Relaxed surfaces of Mn3Fe2Ge3 (P63/mcm)

Miller indices refer to the conventional cell with roughly a = 7.1 Å, c = 4.9 Å. A slab's termination, or an adsorbate's site, needn't be the most stable one. Unless it was free, the lattice is the bulk crystal's, which may come from another functional.

A (0001) slab with O added as an adsorbate (8 Fe, 12 Ge, 12 Mn and 1 O atoms, net moment 61.9 μB), relaxed in r2SCAN with the first 17 atoms held:
33
Lattice="7.182 0 0 -3.591 6.2198 0 0 0 24.0708" pbc="T T F"
Fe 3.591 2.073 6.093
Ge 1.351 2.466 6.844
Ge -2.131 3.816 6.844
Ge 0.78 6.157 6.844
Mn 1.849 0.043 7.211
Mn 6.22 1.58 7.211
Mn 2.704 4.597 7.211
Fe 0 4.147 8.201
Fe 3.591 2.073 8.418
Mn 5.419 0.008 9.526
Mn 0.889 1.523 9.526
Mn 4.466 4.689 9.526
Ge -1.419 2.467 9.567
Ge 2.164 3.757 9.567
Ge -0.745 6.216 9.567
Fe 0 4.147 10.69
Fe 3.591 2.073 10.881
Mn -0.881 1.542 12.024
Mn 2.696 4.686 12.023
Mn -1.815 6.212 12.023
Ge 4.353 0.002 12.061
Ge 1.416 2.448 12.061
Ge 5.003 3.769 12.062
Fe 0 4.146 13.116
Fe 3.59 2.073 13.317
Mn 0.807 1.478 14.451
Mn -2.716 4.782 14.451
Mn 1.907 6.181 14.451
Ge 2.957 0.058 14.609
Ge 5.653 2.533 14.606
Ge 2.161 3.63 14.608
O -0.001 0 15.359
Fe -0.001 4.147 15.449

A (0001) slab (12 Fe, 18 Ge and 18 Mn atoms, net moment 91.9 μB), relaxed in r2SCAN:
48
Lattice="7.182 0 0 -3.591 6.2198 0 0 0 28.9662" pbc="T T F"
Fe 3.591 2.073 7.331
Ge 1.347 2.466 8.086
Ge -2.129 3.82 8.086
Ge 0.782 6.153 8.086
Mn 1.854 0.042 8.459
Mn 6.219 1.585 8.459
Mn 2.7 4.593 8.459
Fe 0 4.147 9.472
Fe 3.591 2.073 9.655
Mn 5.42 0.009 10.768
Mn 0.889 1.522 10.768
Ge -1.415 2.471 10.809
Ge 2.158 3.758 10.809
Mn 4.464 4.689 10.768
Ge -0.743 6.21 10.809
Fe 0 4.147 11.997
Fe 3.591 2.073 12.094
Mn -0.871 1.51 13.252
Ge 1.415 2.453 13.255
Ge -2.174 3.768 13.255
Mn 2.718 4.711 13.252
Mn -1.848 6.219 13.252
Ge 0.759 6.219 13.255
Fe 3.591 2.073 14.514
Fe 0 4.147 14.453
Ge 2.832 0.001 15.711
Mn 5.439 0.001 15.714
Mn 0.873 1.509 15.714
Ge 5.765 2.452 15.711
Ge 2.176 3.767 15.711
Mn 4.462 4.709 15.714
Fe 0 4.147 16.873
Fe 3.591 2.073 16.969
Ge 4.334 0.01 18.157
Mn -0.873 1.531 18.198
Ge 1.433 2.462 18.157
Ge 5.006 3.748 18.157
Mn 2.702 4.698 18.198
Mn -1.829 6.211 18.198
Fe 0 4.147 19.311
Fe 3.591 2.073 19.494
Mn 0.891 1.626 20.507
Mn -2.628 4.635 20.507
Mn 1.737 6.178 20.507
Ge 2.809 0.067 20.88
Ge 5.72 2.399 20.88
Ge 2.244 3.754 20.88
Fe 0 4.147 21.635

A (0001) slab (12 Fe, 18 Ge and 18 Mn atoms, net moment 91.7 μB), relaxed in r2SCAN with the first 16 atoms held:
48
Lattice="7.182 0 0 -3.591 6.2198 0 0 0 27.7423" pbc="T T F"
Ge 2.83 0 12.035
Mn 5.435 0 12.035
Mn 0.874 1.513 12.035
Ge -1.415 2.45 12.035
Ge 2.176 3.769 12.035
Mn -2.717 4.707 12.035
Fe 3.591 2.073 13.259
Fe 0 4.147 13.259
Mn 1.747 0 14.483
Ge 4.352 0 14.483
Mn -0.874 1.513 14.483
Ge 1.415 2.45 14.483
Ge -2.176 3.769 14.483
Mn 2.717 4.707 14.483
Fe 3.591 2.073 15.707
Fe 0 4.147 15.707
Ge 2.844 0 6.995
Ge -1.422 2.463 6.995
Ge 2.169 3.757 6.995
Mn 5.388 0 7.258
Mn 0.897 1.554 7.258
Mn -2.694 4.666 7.258
Fe 3.591 2.073 8.287
Fe 0 4.147 8.287
Mn 1.762 0 9.589
Ge 4.333 0 9.582
Mn -0.881 1.526 9.589
Ge 1.424 2.467 9.582
Ge -2.167 3.753 9.582
Mn 2.71 4.694 9.589
Fe 3.591 2.073 10.79
Fe 0 4.147 10.79
Ge 2.841 0 16.927
Ge -1.42 2.46 16.927
Ge 2.171 3.76 16.927
Mn 5.41 0 17.051
Mn 0.886 1.534 17.051
Mn -2.705 4.685 17.051
Fe 3.591 2.073 18.155
Fe 0 4.147 18.155
Mn 2 0 19.319
Mn -1 1.732 19.319
Mn 2.591 4.488 19.319
Ge 4.516 0 19.809
Ge 1.333 2.308 19.809
Ge -2.258 3.911 19.809
Fe 3.591 2.073 20.485
Fe 0 4.147 20.485

A (10-10) slab (8 Fe, 12 Ge and 12 Mn atoms, net moment 61.8 μB), relaxed in r2SCAN:
32
Lattice="4.8954 0 0 0 7.182 0 0 0 25.4007" pbc="T T F"
Ge 3.672 1.569 6.915
Ge 1.224 5.613 6.915
Fe 0 3.591 7.631
Fe 2.448 3.591 7.631
Mn 1.224 0.892 7.826
Mn 3.672 6.29 7.826
Mn 3.672 1.74 9.536
Mn 1.224 5.442 9.536
Ge 1.224 2.758 9.585
Ge 3.672 4.424 9.585
Mn 1.224 0.859 11.14
Mn 3.672 6.323 11.14
Fe 0 3.591 11.669
Fe 2.448 3.591 11.669
Ge 3.672 1.427 12.015
Ge 1.224 5.755 12.015
Ge 1.224 2.164 13.386
Ge 3.672 5.018 13.386
Fe 0 0 13.732
Fe 2.448 0 13.732
Mn 3.672 2.732 14.261
Mn 1.224 4.45 14.261
Ge 3.672 0.833 15.816
Ge 1.224 6.349 15.816
Mn 1.224 1.851 15.865
Mn 3.672 5.331 15.865
Mn 3.672 2.699 17.575
Mn 1.224 4.483 17.575
Fe 0 0 17.77
Fe 2.448 0 17.77
Ge 1.224 2.022 18.485
Ge 3.672 5.16 18.485

A (10-12) slab (20 Fe, 30 Ge and 30 Mn atoms, net moment 155.2 μB), relaxed in r2SCAN:
80
Lattice="7.182 0 0 0 13.3682 0 0 0 25.1854" pbc="T T F"
Ge 5.714 1.829 7.074
Ge 5.059 8.513 7.074
Mn 0.738 0.858 7.686
Fe 7.158 3.784 7.739
Ge 0.781 6.116 7.682
Mn 2.853 7.542 7.686
Fe 3.615 10.468 7.739
Ge 2.81 12.8 7.682
Mn 5.472 6.267 8.138
Mn 5.301 12.951 8.138
Fe 3.571 1.731 8.434
Fe 0.02 8.415 8.434
Ge 4.891 3.876 8.575
Ge 5.882 10.56 8.575
Mn 2.627 4.815 8.74
Mn 0.964 11.499 8.74
Ge 1.439 2.667 9.288
Ge 2.152 9.351 9.288
Mn 6.268 1.935 9.791
Mn 4.505 8.619 9.791
Fe 7.165 4.74 9.92
Fe 3.608 11.424 9.92
Mn 1.822 0.418 10.298
Mn 1.769 7.102 10.298
Ge 4.372 0.434 10.366
Ge 6.401 7.118 10.366
Fe 3.59 2.839 10.633
Fe 0.001 9.523 10.633
Mn 4.42 5.73 10.854
Mn 6.353 12.414 10.854
Ge 2.147 4.854 11.262
Ge 1.444 11.539 11.262
Ge 5.75 3.648 11.676
Ge 5.023 10.332 11.676
Mn 0.868 2.723 11.98
Mn 2.723 9.407 11.98
Fe 7.173 5.652 12.238
Fe 3.6 12.336 12.238
Ge 2.845 1.345 12.593
Mn 5.459 1.345 12.593
Ge 0.746 8.029 12.593
Mn 5.314 8.029 12.593
Fe 3.6 3.721 12.947
Fe 7.173 10.405 12.947
Mn 2.723 6.65 13.206
Mn 0.868 13.335 13.206
Ge 5.023 5.725 13.51
Ge 5.75 12.409 13.51
Ge 1.444 4.519 13.923
Ge 2.147 11.203 13.923
Mn 6.353 3.643 14.331
Mn 4.42 10.327 14.331
Fe 0.001 6.534 14.552
Fe 3.59 13.218 14.552
Ge 4.372 2.255 14.819
Ge 6.401 8.939 14.819
Mn 1.822 2.271 14.888
Mn 1.769 8.956 14.888
Fe 3.608 4.633 15.266
Fe 7.165 11.317 15.266
Mn 6.268 0.754 15.395
Mn 4.505 7.438 15.395
Ge 1.439 0.022 15.898
Ge 2.152 6.706 15.898
Mn 0.964 4.559 16.446
Mn 2.627 11.243 16.446
Ge 5.882 5.498 16.611
Ge 4.891 12.182 16.611
Fe 3.571 0.958 16.752
Fe 0.02 7.642 16.752
Mn 5.301 3.106 17.047
Mn 5.472 9.79 17.047
Fe 3.615 5.589 17.446
Fe 7.158 12.273 17.446
Mn 0.738 1.831 17.499
Ge 2.81 3.257 17.504
Mn 2.853 8.515 17.499
Ge 0.781 9.941 17.504
Ge 5.714 0.86 18.111
Ge 5.059 7.544 18.111

A (11-22) slab (24 Fe, 36 Ge and 36 Mn atoms, net moment 186.1 μB), relaxed in r2SCAN:
96
Lattice="8.6917 0 0 0 12.4396 0 0 0 25.5575" pbc="T T F"
Ge 0.298 0 7.013
Ge 8.324 3.748 7.334
Ge 8.324 8.691 7.334
Mn 4.676 1.504 7.385
Mn 4.676 10.935 7.385
Ge 3.398 3.713 7.613
Ge 3.398 8.727 7.613
Fe 1.467 2.151 7.75
Fe 5.906 4.024 7.804
Mn 8.136 6.22 7.813
Fe 5.906 8.416 7.804
Fe 1.467 10.289 7.75
Ge 2.762 0 7.904
Mn 3.558 6.22 7.928
Mn 7.39 1.503 8.266
Mn 7.39 10.936 8.266
Ge 5.903 6.22 8.946
Mn 1.519 4.621 9.086
Mn 1.519 7.819 9.086
Ge 5.496 2.444 9.6
Ge 5.496 9.996 9.6
Mn 0.777 0 9.729
Fe 2.964 2.062 9.683
Fe 2.964 10.378 9.683
Mn 5.21 0 9.777
Fe 7.307 4.211 9.76
Fe 7.307 8.228 9.76
Ge 0.445 2.466 9.966
Ge 0.445 9.974 9.966
Mn 4.344 4.671 10.201
Mn 4.344 7.769 10.201
Ge 0.039 6.22 10.339
Ge 3.012 0 11.107
Mn 7.304 1.494 11.316
Mn 7.304 10.946 11.316
Ge 2.474 3.759 11.517
Ge 2.474 8.681 11.517
Mn 6.475 6.22 11.661
Fe 4.312 2.059 11.772
Fe 0.001 4.13 11.795
Mn 2.274 6.22 11.755
Fe 0.001 8.309 11.795
Fe 4.312 10.381 11.772
Ge 6.186 3.774 11.96
Ge 6.186 8.666 11.96
Mn 1.424 1.502 12.287
Mn 1.424 10.938 12.287
Ge 5.649 0 12.389
Ge 0.076 6.22 13.168
Mn 4.301 4.718 13.271
Mn 4.301 7.722 13.271
Ge 8.23 2.446 13.597
Ge 8.23 9.993 13.597
Mn 3.451 0 13.802
Fe 5.723 2.089 13.762
Fe 1.412 4.161 13.785
Fe 1.412 8.279 13.785
Fe 5.723 10.35 13.762
Mn 7.941 0 13.896
Ge 3.25 2.461 14.04
Ge 3.25 9.979 14.04
Mn 7.112 4.726 14.242
Mn 7.112 7.713 14.242
Ge 2.713 6.22 14.451
Ge 5.685 0 15.219
Mn 1.38 1.549 15.356
Mn 1.38 10.89 15.356
Ge 5.279 3.754 15.592
Ge 5.279 8.686 15.592
Fe 7.11 2.008 15.797
Mn 0.514 6.22 15.781
Mn 4.947 6.22 15.828
Fe 7.11 10.431 15.797
Fe 2.761 4.158 15.875
Fe 2.761 8.282 15.875
Ge 0.229 3.776 15.957
Ge 0.229 8.663 15.957
Mn 4.205 1.599 16.471
Mn 4.205 10.841 16.471
Ge 8.513 0 16.611
Mn 7.026 4.716 17.292
Mn 7.026 7.723 17.292
Mn 2.166 0 17.629
Mn 6.28 0 17.744
Ge 2.963 6.22 17.653
Fe 8.51 2.196 17.754
Fe 4.257 4.069 17.807
Fe 4.257 8.371 17.807
Fe 8.51 10.244 17.754
Ge 2.327 2.507 17.944
Ge 2.327 9.933 17.944
Ge 6.092 2.471 18.223
Mn 1.048 4.716 18.172
Mn 1.048 7.724 18.172
Ge 6.092 9.968 18.223
Ge 5.427 6.22 18.544
